Relaxed point defects in Mg3V2O8 (Cmce)

Each is one defect in a periodic cell, named by the atoms that it adds and removes. Nearby atoms may have rearranged, and its site needn't be the most stable one. Unless it was free, the lattice is the bulk crystal's, which may come from another functional.

Rh in place of one V atom (Mg18O48RhV11, charge -1, atomic moments summing to 1 μB), loosely relaxed in r2SCAN:
78
Lattice="6.0315 0 -8.2917 -3.0157 -5.7188 -8.2917 -3.0157 5.7188 -8.2917" pbc="T T T"
O -0.004 0.01 -22.868
V -0.009 -1.364 -21.714
O 1.386 -1.371 -20.734
Mg -2.997 0.001 -20.733
Rh -0.008 1.526 -19.782
Mg -1.479 -1.51 -18.651
O -3.035 -0.031 -18.69
Mg 1.462 -1.511 -18.649
O -0.011 -2.915 -18.474
O -0.008 -0.158 -18.503
O -0.011 2.862 -18.515
V -3.025 1.375 -17.579
O 1.387 -4.373 -16.59
O -1.645 -1.377 -16.552
O 1.641 -1.359 -16.552
Mg -0.008 0.02 -16.581
O -1.67 1.334 -16.555
O 1.381 4.392 -16.56
Mg 3.01 5.708 -16.585
O 1.655 1.338 -16.548
V -3.031 -1.393 -15.581
V 3.028 -1.369 -15.583
O 3.024 -2.843 -14.715
O -0.011 2.858 -14.696
Mg 1.502 -4.158 -14.547
O -3 0.022 -14.484
O 0.003 0.034 -14.535
O 3.018 0.036 -14.452
Mg -4.521 1.549 -14.547
Mg -1.517 1.539 -14.494
Mg 1.51 1.554 -14.493
O -0.026 -2.826 -14.342
O -3.004 2.896 -14.34
O 3.009 2.875 -14.311
V -0.002 -1.379 -13.425
O 1.52 -4.398 -12.595
O -4.552 1.321 -12.593
O -1.648 -4.371 -12.427
O 1.39 -1.369 -12.426
O -1.39 -1.34 -12.436
Mg -3.053 -0.001 -12.437
Mg 3.009 -0.014 -12.426
O -1.386 1.348 -12.425
O 1.385 1.331 -12.428
O 1.609 4.347 -12.447
O -1.638 4.376 -12.435
V 0 1.384 -11.434
O -3.041 -2.858 -10.554
O 0.009 2.858 -10.554
Mg -1.522 -1.542 -10.36
O -3.008 -0.026 -10.392
O 3.002 -0.036 -10.395
Mg -1.506 4.175 -10.361
Mg 4.509 -1.552 -10.335
Mg 1.501 -1.55 -10.337
O -0.004 -0.025 -10.321
O -0.013 -2.868 -10.171
O -3.018 2.855 -10.161
V -3.019 1.378 -9.278
V 3 1.365 -9.274
O -1.411 -4.373 -8.312
O -1.617 -1.339 -8.293
O 1.599 -1.329 -8.268
Mg -0.011 0.007 -8.281
O -1.625 1.347 -8.289
O 1.607 1.348 -8.282
O -1.398 4.371 -8.296
V 2.998 -1.389 -7.296
O -0.018 2.858 -6.388
O -0.021 0.033 -6.238
O 2.975 0.018 -6.199
Mg 1.494 1.546 -6.21
Mg -1.527 1.551 -6.207
V -0.015 -1.38 -5.127
O -1.405 -1.37 -4.127
O -1.402 1.332 -4.132
V -0.016 1.386 -3.141
O -0.013 -0.029 -2.033

Rh in place of one V atom (Mg48O128RhV31), loosely relaxed in r2SCAN:
208
Lattice="0 11.4376 8.2917 0 11.4376 -8.2917 -12.063 0 8.2917" pbc="T T T"
O 0.001 11.476 -6.259
O -0.001 8.593 -6.035
O -1.387 10.096 -4.156
Mg -3.032 11.412 -4.153
O -1.501 12.801 -4.194
Mg 0.001 5.721 -4.145
O -3.018 8.564 -2.267
O 0 5.683 -2.111
Mg -4.526 9.886 -2.071
Mg -1.509 9.887 -2.082
O -3.023 11.403 -2.112
O 0.001 14.344 -2.098
Mg -4.527 15.606 -2.071
Mg -1.528 15.642 -2.061
O 0 17.136 -2.108
O -3.015 5.685 -2.036
O -6.032 11.404 -2.039
O -3.024 17.131 -2.032
O -6.032 8.563 -1.883
O 0 8.558 -1.883
O -3.013 14.289 -1.88
O 0 20.009 -1.882
V -6.03 7.094 -0.993
V 0 7.092 -0.993
V -9.045 12.813 -1.002
V -3.019 12.812 -0.997
V 0 18.543 -0.988
O -1.387 4.374 0
Mg -3.014 5.717 0
O -7.415 7.066 0
O -4.642 7.061 -0.004
O -1.388 7.06 -0.002
O -10.432 10.094 -0.003
O -7.656 10.092 -0.004
O -4.403 10.092 0.002
O -1.627 10.087 0.001
Mg -6.03 11.437 -0.003
O -10.437 12.78 -0.017
O -7.66 12.781 -0.007
O -4.407 12.783 -0.005
O -1.633 12.774 -0.006
O -7.418 15.812 0.001
O -4.644 15.815 0.003
O -1.391 15.83 0.012
Mg -3.022 17.165 0.005
O -1.39 18.508 -0.001
V 0.001 4.344 0.99
V -9.043 10.058 0.986
V -3.013 10.06 0.99
V -6.032 15.78 0.993
O 0.001 2.873 1.877
O -9.044 8.591 1.879
O -3.014 8.589 1.88
O -6.03 14.31 1.88
O 0.001 14.312 1.88
O -3.018 20.029 1.88
Mg -1.512 1.55 2.045
O -3.012 5.749 2.038
O -6.029 11.469 2.033
O 0 11.471 2.035
Mg -10.547 12.988 2.042
O -3.018 17.192 2.039
O -3.023 0.031 2.1
Mg -4.524 1.549 2.069
O -6.028 5.751 2.11
Mg -10.554 7.27 2.075
Mg -7.535 7.268 2.075
Mg -4.521 7.266 2.07
Mg -1.506 7.267 2.072
O -9.037 11.468 2.098
O -3.014 11.47 2.107
Mg -7.536 12.986 2.07
Mg -4.522 12.986 2.069
Mg -1.508 12.987 2.068
O -6.033 17.188 2.11
O 0.001 17.193 2.113
Mg -4.527 18.706 2.075
Mg -1.508 18.707 2.074
O -3.019 2.878 2.255
O -6.026 8.59 2.261
O 0 8.59 2.264
O -9.042 14.316 2.255
O -3.015 14.311 2.263
O -6.036 20.028 2.261
V -12.061 10.062 3.148
V -6.025 10.059 3.15
V -9.046 4.343 3.152
V -3.01 4.34 3.154
V 0 10.061 3.15
V -9.051 15.777 3.155
V -3.016 15.78 3.152
O -7.421 1.343 4.145
O -4.649 1.339 4.142
O -10.434 4.376 4.142
O -7.658 4.374 4.142
O -4.397 4.376 4.145
O -1.62 4.367 4.149
Mg -6.03 5.718 4.145
Mg 0.001 5.719 4.146
O -10.433 7.063 4.149
O -7.657 7.062 4.148
O -4.405 7.064 4.145
O -1.63 7.059 4.148
O -10.672 10.089 4.134
O -7.411 10.083 4.145
O -4.638 10.092 4.14
O -1.388 10.093 4.141
Mg -9.029 11.41 4.137
Mg -3.013 11.438 4.141
O -10.565 12.791 4.089
O -7.413 12.776 4.143
O -4.641 12.781 4.145
O -1.387 12.782 4.144
O -7.665 15.814 4.145
O -4.404 15.812 4.143
O -1.628 15.814 4.142
Mg -6.031 17.155 4.145
O -10.432 18.496 4.148
O -7.657 18.502 4.146
O -4.404 18.5 4.149
O -1.628 18.501 4.148
O -7.424 21.529 4.14
O -4.652 21.521 4.144
O -10.441 15.802 4.151
V -6.033 1.375 5.135
V -9.045 7.094 5.139
V -3.019 7.1 5.137
V -6.029 12.812 5.136
V 0.001 12.815 5.134
Rh -12.061 12.876 5.127
V -9.042 18.537 5.138
V -3.016 18.531 5.138
O -6.032 2.845 6.024
O -9.044 8.564 6.026
O -3.015 8.569 6.024
O -6.03 14.283 6.024
O 0.001 14.284 6.023
O -9.046 20.006 6.024
Mg -10.554 4.17 6.216
Mg -7.538 4.17 6.217
O -6.032 5.685 6.181
Mg -10.553 9.886 6.212
Mg -7.536 9.887 6.222
Mg -4.524 9.889 6.215
Mg -1.508 9.892 6.215
O -9.04 11.403 6.181
O -3.017 11.404 6.176
O 0 11.406 6.25
Mg -10.535 15.643 6.233
Mg -7.536 15.605 6.221
Mg -4.523 15.608 6.217
Mg -1.508 15.607 6.216
O -6.031 17.123 6.181
Mg -10.554 21.33 6.214
Mg -7.537 21.327 6.214
O -9.046 5.685 6.256
O -12.061 11.329 6.271
O -6.029 11.404 6.253
O -9.037 17.132 6.26
O -9.045 2.846 6.405
O -6.03 8.563 6.409
O -9.05 14.288 6.413
O -3.017 14.284 6.405
V -6.033 7.094 7.298
V -9.045 12.812 7.295
V -3.018 12.813 7.29
O -10.674 4.372 8.292
Mg -9.047 5.717 8.292
O -10.675 7.059 8.29
O -7.422 7.061 8.288
O -4.648 7.064 8.292
O -10.433 10.087 8.293
O -7.657 10.092 8.295
O -4.405 10.093 8.289
O -1.629 10.093 8.29
Mg -12.062 11.438 8.292
Mg -6.032 11.438 8.289
Mg 0 11.433 8.285
O -10.431 12.774 8.287
O -7.657 12.783 8.288
O -4.404 12.782 8.285
O -1.627 12.779 8.276
O -10.668 15.83 8.305
O -7.416 15.816 8.295
O -4.642 15.811 8.293
Mg -9.04 17.166 8.298
O -10.673 18.508 8.291
V -9.047 10.059 9.283
V -3.018 10.059 9.279
V -12.061 15.784 9.287
V -6.029 15.78 9.285
O -9.047 8.589 10.173
O -6.031 14.31 10.172
O -9.051 5.748 10.331
O -6.033 11.469 10.325
O -9.044 17.193 10.331
O -12.062 5.75 10.402
Mg -10.555 7.268 10.364
Mg -7.541 7.265 10.362
O -9.047 11.47 10.399
Mg -10.555 12.987 10.36
Mg -7.54 12.986 10.362
O -9.047 14.311 10.554
V -6.037 10.06 11.441
O -10.675 10.093 12.432
Mg -9.048 11.437 12.432
O -10.674 12.782 12.435
O -9.045 11.404 14.467

Rh in place of one V atom (Mg48O128RhV31, charge +2, atomic moments summing to 1.8 μB), relaxed in r2SCAN:
208
Lattice="0 11.4376 8.2917 0 11.4376 -8.2917 -12.063 0 8.2917" pbc="T T T"
O -2.991 11.488 -6.183
V 0 10.105 -5.143
Mg -3.125 11.352 -4.176
Mg 0.001 5.722 -4.147
O -1.374 10.206 -4.128
O -1.438 12.912 -4.132
O -3.053 8.551 -2.272
O 0 5.694 -2.109
Mg -1.572 9.822 -2.066
Mg -4.552 9.872 -2.07
O -2.991 11.405 -2.14
Mg -4.53 15.602 -2.064
Mg -1.564 15.719 -2.052
O 0 17.113 -2.113
O -3.014 5.678 -2.046
O -6.03 11.401 -2.043
O -0.002 11.434 -2.029
O -3.039 17.139 -2.028
O -6.047 8.555 -1.883
O -0.001 8.599 -1.896
O -2.979 14.285 -1.895
O 0 19.997 -1.882
V -0.001 7.106 -1.008
V -9.038 12.81 -1.027
V -3.005 12.812 -1.006
V 0 18.537 -0.987
O -10.451 12.772 -0.065
O -1.385 4.367 -0.002
Mg -3.018 5.71 -0.01
O -7.414 7.065 0.004
O -4.638 7.054 -0.009
O -1.383 7.059 -0.015
O -10.442 10.089 0.002
O -7.666 10.093 -0.004
O -4.396 10.103 -0.008
O -1.615 10.09 -0.019
Mg -6.036 11.44 -0.007
O -7.67 12.778 -0.009
O -4.39 12.784 -0.021
O -1.602 12.765 -0.03
O -7.422 15.804 0
O -4.642 15.807 0
O -1.387 15.829 -0.004
Mg -3.036 17.172 0.014
O -1.387 18.511 0.002
V 0 4.343 0.987
V -9.05 10.063 0.984
V -3.01 10.06 0.982
V -6.032 15.776 0.989
Mg -1.533 1.567 1.923
O 0 2.862 1.885
O -9.048 8.605 1.889
O -3.016 8.589 1.864
Mg -10.528 13.006 1.922
O -6.03 14.306 1.878
O 0.001 14.323 1.867
O -3.014 20.044 1.89
O -3.001 5.733 2.041
O -12.062 11.525 2.05
O -6.026 11.465 2.027
O -3.019 17.197 2.038
Mg -4.533 1.553 2.069
O -6.022 5.745 2.107
O 0 5.747 2.102
Mg -10.547 7.27 2.08
Mg -7.531 7.268 2.071
Mg -4.522 7.258 2.06
Mg -1.506 7.271 2.064
O -9.068 11.486 2.107
O -3.009 11.468 2.092
O 0.001 11.477 2.061
Mg -7.528 12.991 2.068
Mg -4.52 12.989 2.067
Mg -1.507 12.997 2.074
O -6.039 17.182 2.107
Mg -4.532 18.708 2.071
Mg -1.513 18.708 2.08
O -6.017 8.59 2.244
O -3.014 14.311 2.25
O -6.046 20.028 2.244
O -3.001 2.861 2.285
O -12.061 8.627 2.297
O 0.001 8.59 2.256
O -9.06 14.3 2.28
V -9.043 4.34 3.146
V -6.005 10.051 3.137
V -3.02 15.779 3.145
V -2.994 4.341 3.164
V 0.001 10.051 3.161
V -9.069 15.779 3.161
O -7.413 1.336 4.142
O -4.633 1.332 4.137
O -10.432 4.383 4.134
O -7.656 4.368 4.137
O -4.377 4.372 4.147
Mg -6.031 5.712 4.141
Mg 0 5.732 4.139
O -1.636 7.042 4.141
O -7.655 7.053 4.137
O -4.409 7.063 4.136
O -7.387 10.058 4.146
O -4.62 10.084 4.125
O -1.39 10.079 4.141
Mg -8.937 11.354 4.114
Mg -3.007 11.435 4.132
O -7.429 12.77 4.136
O -4.649 12.773 4.141
O -1.39 12.782 4.142
O -7.686 15.81 4.145
O -4.406 15.806 4.137
O -1.631 15.821 4.133
Mg -6.031 17.15 4.141
O -10.425 18.479 4.141
O -7.654 18.5 4.136
O -4.407 18.491 4.137
O -1.625 18.52 4.149
O -4.674 21.494 4.146
O -1.596 4.345 4.172
O -10.436 7.082 4.15
O -10.69 10.209 4.167
O -10.609 12.917 4.151
O -10.465 15.781 4.17
V -6.028 1.37 5.13
V -9.037 7.078 5.129
V -3.027 7.102 5.131
V -6.034 12.807 5.129
V 0.001 12.814 5.129
Rh -12.052 12.857 5.146
V -9.034 18.539 5.131
V -3.025 18.517 5.128
O -6.024 2.837 6.017
O -9.008 8.55 6.02
O -3.013 8.566 6.019
O -6.037 14.275 6.015
O 0 14.284 6.017
O -9.048 20.002 6.02
Mg -10.553 4.163 6.205
Mg -7.533 4.168 6.212
O -9.048 5.678 6.247
O -6.031 5.681 6.177
Mg -10.49 9.818 6.228
Mg -7.51 9.873 6.223
Mg -4.52 9.885 6.205
Mg -1.508 9.89 6.208
O -9.071 11.405 6.153
O -6.032 11.402 6.249
O -3.024 11.398 6.165
O 0.001 11.392 6.233
O -12.062 14.313 6.157
Mg -7.531 15.602 6.227
Mg -4.529 15.607 6.212
Mg -1.51 15.601 6.204
Mg -10.496 15.718 6.238
O -6.032 17.118 6.176
Mg -10.553 21.326 6.208
Mg -7.541 21.323 6.205
O -9.021 17.137 6.263
O -9.037 2.842 6.386
O -6.015 8.557 6.409
O -9.081 14.283 6.397
O -3.026 14.28 6.386
V -6.033 7.088 7.297
V -9.057 12.811 7.287
V -3.025 12.81 7.266
V -6.031 18.525 7.297
O -1.611 12.773 8.227
O -10.677 4.367 8.29
Mg -9.045 5.712 8.282
O -10.681 7.06 8.276
O -7.426 7.056 8.282
O -4.651 7.065 8.296
O -10.445 10.091 8.273
O -7.664 10.103 8.286
O -4.394 10.095 8.288
O -1.619 10.089 8.294
Mg -6.025 11.441 8.285
O -10.461 12.765 8.262
O -7.674 12.785 8.274
O -4.393 12.779 8.284
O -10.672 15.827 8.289
O -7.418 15.807 8.292
O -4.639 15.803 8.291
Mg -9.026 17.17 8.305
O -10.677 18.509 8.293
Mg -12.061 11.387 8.378
V -9.05 10.06 9.274
V -3.011 10.064 9.276
V -12.061 15.796 9.285
V -6.028 15.776 9.281
O -9.046 8.59 10.158
O -6.03 14.307 10.17
O -9.061 5.734 10.332
O -6.035 11.466 10.319
O -9.044 17.195 10.33
Mg -10.556 7.271 10.356
Mg -7.54 7.258 10.351
O -9.052 11.468 10.384
Mg -10.555 12.997 10.365
Mg -7.541 12.99 10.361
O -12.061 17.204 10.399
O -9.048 14.311 10.542
V -6.056 10.052 11.429
O -10.671 10.079 12.433
O -7.441 10.084 12.417
Mg -9.055 11.435 12.424
O -10.672 12.781 12.433
O -9.038 11.397 14.456
Mg -12.062 11.424 16.546

Rh in place of one V atom (Mg48O128RhV31, charge +1, atomic moments summing to 0.9 μB), loosely relaxed in r2SCAN:
208
Lattice="0 11.4376 8.2917 0 11.4376 -8.2917 -12.063 0 8.2917" pbc="T T T"
O -3.003 11.483 -6.178
Mg -3.088 11.391 -4.155
O -1.381 10.163 -4.147
O -1.474 12.859 -4.142
O -3.033 8.558 -2.269
Mg -4.537 9.878 -2.068
Mg -1.538 9.852 -2.078
O -3.007 11.401 -2.121
O -0.013 14.332 -2.143
Mg -4.529 15.604 -2.064
Mg -1.55 15.683 -2.059
O 0 17.126 -2.109
O -3.013 5.682 -2.039
O -6.03 11.402 -2.039
O 0 11.38 -2.042
O -3.029 17.134 -2.029
O -6.038 8.559 -1.881
O -2.997 14.286 -1.888
V -6.029 7.091 -0.992
V 0.001 7.098 -0.999
V -9.041 12.811 -1.011
V -3.011 12.812 -0.999
V 0.001 18.541 -0.986
O -1.382 4.368 0.003
Mg -3.014 5.713 -0.003
O -7.414 7.064 0.004
O -4.639 7.057 -0.005
O -1.384 7.059 -0.008
O -10.435 10.094 0.004
O -7.659 10.091 -0.003
O -4.396 10.098 -0.001
O -1.615 10.091 -0.013
Mg -6.03 11.438 -0.003
O -10.442 12.776 -0.035
O -7.664 12.778 -0.005
O -4.398 12.784 -0.01
O -1.617 12.769 -0.017
O -7.419 15.807 0.003
O -4.642 15.811 0.004
O -1.389 15.83 0.004
Mg -3.027 17.169 0.011
O -1.387 18.511 0.003
V -9.044 10.06 0.988
V -3.006 10.06 0.985
V -6.031 15.777 0.994
O -9.044 8.598 1.887
O -3.011 8.591 1.871
O -6.028 14.307 1.881
O -3.013 20.038 1.889
Mg -1.521 1.562 1.99
O -3.006 5.741 2.041
O -12.06 11.504 2.045
O -6.026 11.466 2.033
Mg -10.535 12.993 1.984
O -3.018 17.195 2.04
Mg -4.529 1.552 2.071
O -6.023 5.748 2.11
Mg -10.549 7.267 2.078
Mg -7.531 7.267 2.074
Mg -4.518 7.262 2.066
Mg -1.504 7.269 2.069
O -9.048 11.477 2.11
O -3.009 11.468 2.1
Mg -7.53 12.987 2.07
Mg -4.519 12.987 2.071
Mg -1.506 12.992 2.071
O -6.035 17.185 2.111
Mg -4.527 18.707 2.076
Mg -1.51 18.705 2.078
O -3.009 2.869 2.276
O -12.061 8.61 2.28
O -6.019 8.59 2.254
O -9.05 14.304 2.275
O -3.013 14.312 2.257
O -6.039 20.029 2.255
V -12.061 10.085 3.145
V -6.011 10.054 3.146
V -9.043 4.341 3.15
V -3.003 4.342 3.162
V -9.059 15.778 3.161
V -3.017 15.78 3.15
O -7.418 1.34 4.146
O -4.643 1.339 4.142
O -10.432 4.379 4.14
O -7.656 4.371 4.142
O -4.387 4.375 4.149
Mg -12.061 5.72 4.147
Mg -6.029 5.715 4.145
O -7.655 7.057 4.144
O -4.405 7.065 4.142
O -1.632 7.052 4.146
O -4.625 10.087 4.134
O -1.386 10.087 4.143
O -10.679 10.153 4.149
Mg -8.965 11.372 4.13
Mg -3.006 11.436 4.139
O -10.568 12.832 4.138
O -7.414 12.77 4.142
O -4.639 12.776 4.147
O -1.386 12.782 4.143
O -7.674 15.812 4.149
O -4.404 15.809 4.142
O -1.629 15.818 4.14
Mg -6.031 17.153 4.146
O -10.428 18.489 4.146
O -7.655 18.502 4.143
O -4.404 18.495 4.145
O -1.624 18.513 4.15
O -7.432 21.526 4.134
O -4.662 21.51 4.148
O -1.609 4.356 4.16
O -10.433 7.074 4.15
O -7.394 10.067 4.151
O -10.452 15.789 4.158
V -6.032 1.373 5.136
V -9.039 7.085 5.135
V -3.02 7.101 5.135
V -6.026 12.809 5.136
Rh -12.044 12.86 5.124
V -9.039 18.537 5.135
V -3.018 18.524 5.135
O -6.029 2.841 6.024
O -9.023 8.556 6.024
O -3.012 8.567 6.024
O -6.032 14.279 6.023
O -9.047 20.004 6.024
Mg -10.553 4.166 6.213
Mg -7.535 4.17 6.217
O -12.061 5.688 6.183
O -6.03 5.683 6.181
Mg -10.518 9.845 6.22
Mg -7.519 9.877 6.228
Mg -4.518 9.887 6.214
Mg -1.506 9.892 6.214
O -9.055 11.4 6.168
O -3.017 11.402 6.174
Mg -7.534 15.603 6.226
Mg -4.525 15.607 6.217
Mg -1.507 15.603 6.213
Mg -10.518 15.68 6.232
O -6.03 17.12 6.181
Mg -10.553 21.329 6.213
Mg -7.539 21.324 6.211
O -9.046 5.681 6.253
O -6.027 11.401 6.254
O -9.032 17.132 6.262
O -9.04 2.843 6.398
O -12.061 8.577 6.402
O -6.018 8.559 6.413
O -9.068 14.284 6.404
O -3.019 14.282 6.4
O -12.061 20.006 6.415
V -6.03 7.09 7.301
V -9.048 12.811 7.292
V -3.019 12.812 7.283
O -10.674 4.369 8.295
Mg -9.045 5.714 8.289
O -10.677 7.06 8.284
O -7.422 7.058 8.287
O -4.647 7.065 8.298
O -10.439 10.091 8.28
O -7.659 10.098 8.293
O -4.396 10.095 8.294
O -1.622 10.093 8.298
Mg -12.059 11.418 8.33
Mg -6.026 11.44 8.29
O -10.442 12.77 8.274
O -7.663 12.784 8.281
O -4.396 12.78 8.288
O -1.617 12.778 8.259
O -10.672 15.827 8.294
O -7.417 15.811 8.295
O -4.639 15.807 8.294
Mg -9.034 17.167 8.302
O -10.674 18.51 8.294
V -12.059 4.341 9.286
V -9.049 10.06 9.279
V -3.011 10.064 9.285
V -12.062 15.79 9.285
V -6.028 15.778 9.285
O -12.057 2.866 10.182
O -9.046 8.591 10.165
O -12.061 14.316 10.164
O -6.031 14.309 10.173
O -9.054 5.741 10.333
O -12.061 11.474 10.337
O -6.033 11.468 10.324
O -9.042 17.193 10.331
O -12.061 5.749 10.399
Mg -10.554 7.269 10.362
Mg -7.54 7.262 10.359
O -9.049 11.469 10.392
Mg -10.554 12.992 10.363
Mg -7.54 12.988 10.363
O -12.061 17.197 10.403
O -9.046 14.311 10.549
O -12.061 8.59 10.552
V -12.061 10.057 11.447
V -6.045 10.056 11.437
Mg -12.061 5.725 12.436
O -10.672 10.087 12.434
Mg -9.051 11.436 12.43
O -10.672 12.782 12.435
V -12.061 12.815 13.425
O -12.061 14.284 14.314
O -12.061 11.4 14.536
O -9.041 11.401 14.464
Mg -12.062 11.431 16.564

P in place of one O atom (Mg18O47PV12, charge -1), loosely relaxed in r2SCAN:
78
Lattice="6.0315 0 -8.2917 -3.0157 -5.7188 -8.2917 -3.0157 5.7188 -8.2917" pbc="T T T"
O 0.017 0.023 -22.873
V 0.018 -1.356 -21.719
O 1.426 -1.364 -20.754
P 1.52 1.658 -20.549
V -0.251 1.416 -19.535
Mg -1.49 -1.57 -18.657
Mg 1.48 -1.492 -18.668
O -3.029 -0.053 -18.695
O 0.022 -2.899 -18.475
O -0.063 -0.13 -18.531
V -3.033 1.362 -17.603
O 1.388 -4.384 -16.56
O -1.617 -1.405 -16.583
O 1.648 -1.344 -16.585
Mg -0.008 -0.035 -16.567
O -1.684 1.309 -16.567
O 1.629 1.323 -16.583
O 1.369 4.368 -16.585
Mg 2.971 5.676 -16.609
V -3.011 -1.406 -15.615
V 3.033 -1.366 -15.597
O 3.025 -2.844 -14.745
Mg -4.484 1.556 -14.699
O -0.003 2.855 -14.708
O -2.974 0.008 -14.523
O 0.01 0.019 -14.541
O 3.02 0.04 -14.465
Mg -1.514 1.561 -14.506
Mg 1.519 1.553 -14.517
Mg 1.555 -4.187 -14.432
O 0.031 -2.84 -14.355
O 3.012 2.893 -14.328
V 0.043 -1.397 -13.437
Mg -2.893 -0.176 -12.493
O -1.341 1.302 -12.461
O -1.597 4.366 -12.45
O -1.66 -4.382 -12.435
O 1.466 -4.358 -12.426
O -1.331 -1.421 -12.42
O 1.423 -1.343 -12.445
Mg 3.032 0.001 -12.434
O 1.411 1.346 -12.437
O 1.642 4.366 -12.44
Mg 0 5.715 -12.442
V 0.022 1.371 -11.448
O -3.044 -2.87 -10.559
O -0.001 2.845 -10.568
Mg 4.456 -1.666 -10.375
O -2.944 -0.075 -10.386
O 3.015 -0.023 -10.4
Mg -1.509 4.182 -10.382
O 2.84 -2.823 -10.285
Mg -1.517 -1.578 -10.327
Mg 1.463 -1.493 -10.331
O 0.002 -0.03 -10.323
O -0.019 -2.876 -10.169
O -2.972 2.874 -10.095
V -3.02 1.357 -9.293
V 3.028 1.371 -9.273
O -1.447 -4.394 -8.38
O -1.594 -1.352 -8.279
Mg -0.011 0.036 -8.286
O -1.643 1.332 -8.279
O 1.622 1.362 -8.299
O -1.388 4.371 -8.306
O 1.594 -1.304 -8.249
V 3.002 -1.384 -7.299
O 0.002 2.868 -6.393
O 0.011 0.086 -6.267
O 3.01 0.018 -6.188
Mg -1.516 1.562 -6.214
Mg 1.526 1.556 -6.225
O 0.022 -2.777 -6.117
V 0.037 -1.335 -5.172
O -1.353 -1.315 -4.177
O -1.411 1.356 -4.15
V -0.029 1.373 -3.15
O -0.033 -0.046 -2.056

P in place of one O atom (Mg18O47PV12, charge +1), loosely relaxed in r2SCAN:
78
Lattice="6.0315 0 -8.2917 -3.0157 -5.7188 -8.2917 -3.0157 5.7188 -8.2917" pbc="T T T"
O 0.018 0.085 -22.846
V 0.016 -1.305 -21.718
O 1.394 -1.104 -20.717
P 1.534 2.069 -20.635
V -0.277 1.441 -19.506
Mg 1.502 -1.499 -18.668
O -3.015 -0.056 -18.708
Mg -1.495 -1.567 -18.646
O -0.035 -0.071 -18.558
O 0.026 -2.881 -18.502
V -3.02 1.369 -17.631
O 1.39 -4.369 -16.587
O -1.619 -1.381 -16.569
O 1.652 -1.341 -16.598
Mg 0.014 -0.046 -16.552
O -1.663 1.324 -16.601
O 1.633 1.338 -16.565
O 1.41 4.385 -16.518
V -3.002 -1.39 -15.582
V 3.041 -1.363 -15.614
O 3.056 -2.847 -14.764
Mg -4.454 1.542 -14.78
O 0.007 2.885 -14.691
Mg 1.543 -4.145 -14.467
O 0.027 0.038 -14.535
O -2.986 0.057 -14.507
Mg -1.461 1.539 -14.531
Mg 1.539 1.59 -14.51
O 3.046 0.015 -14.447
O 0.03 -2.823 -14.348
O 3.077 2.903 -14.248
V 0.036 -1.378 -13.435
Mg -2.869 -0.044 -12.467
O -1.36 1.367 -12.467
O -1.605 4.348 -12.481
O -1.628 -4.406 -12.429
O 1.491 -4.342 -12.403
O -1.347 -1.373 -12.436
O 1.419 -1.347 -12.433
Mg 2.928 0.031 -12.424
O 1.398 1.378 -12.439
O 1.647 4.404 -12.445
Mg 0.007 5.713 -12.447
V 0.007 1.397 -11.452
O -3.073 -2.888 -10.64
O 0 2.856 -10.554
O 2.885 -2.806 -10.381
Mg -1.527 -1.58 -10.363
O -2.979 -0.027 -10.404
O 3.038 -0.037 -10.407
Mg 1.448 -1.458 -10.349
O -0.011 -0.009 -10.34
Mg -1.496 4.161 -10.331
O 0.003 -2.872 -10.205
Mg 4.479 -1.554 -10.215
O -3.01 2.87 -10.104
V -3.012 1.366 -9.267
V 3.029 1.39 -9.291
O -1.45 -4.379 -8.433
O -1.596 -1.345 -8.31
O 1.628 -1.308 -8.28
Mg -0.003 0.037 -8.31
Mg 6.008 -0.011 -8.297
O -1.629 1.343 -8.27
O 1.631 1.37 -8.311
O -1.381 4.383 -8.267
V 3.006 -1.359 -7.278
O 0.007 2.875 -6.367
O 0.026 0.038 -6.269
O 3.01 0.048 -6.18
Mg -1.499 1.544 -6.212
Mg 1.54 1.577 -6.236
O 0.086 -2.759 -6.146
V 0.056 -1.364 -5.19
O -1.343 1.066 -4.186
O -1.358 -1.946 -4.093
V 0.008 1.318 -3.153
O -0.004 -0.093 -2.05
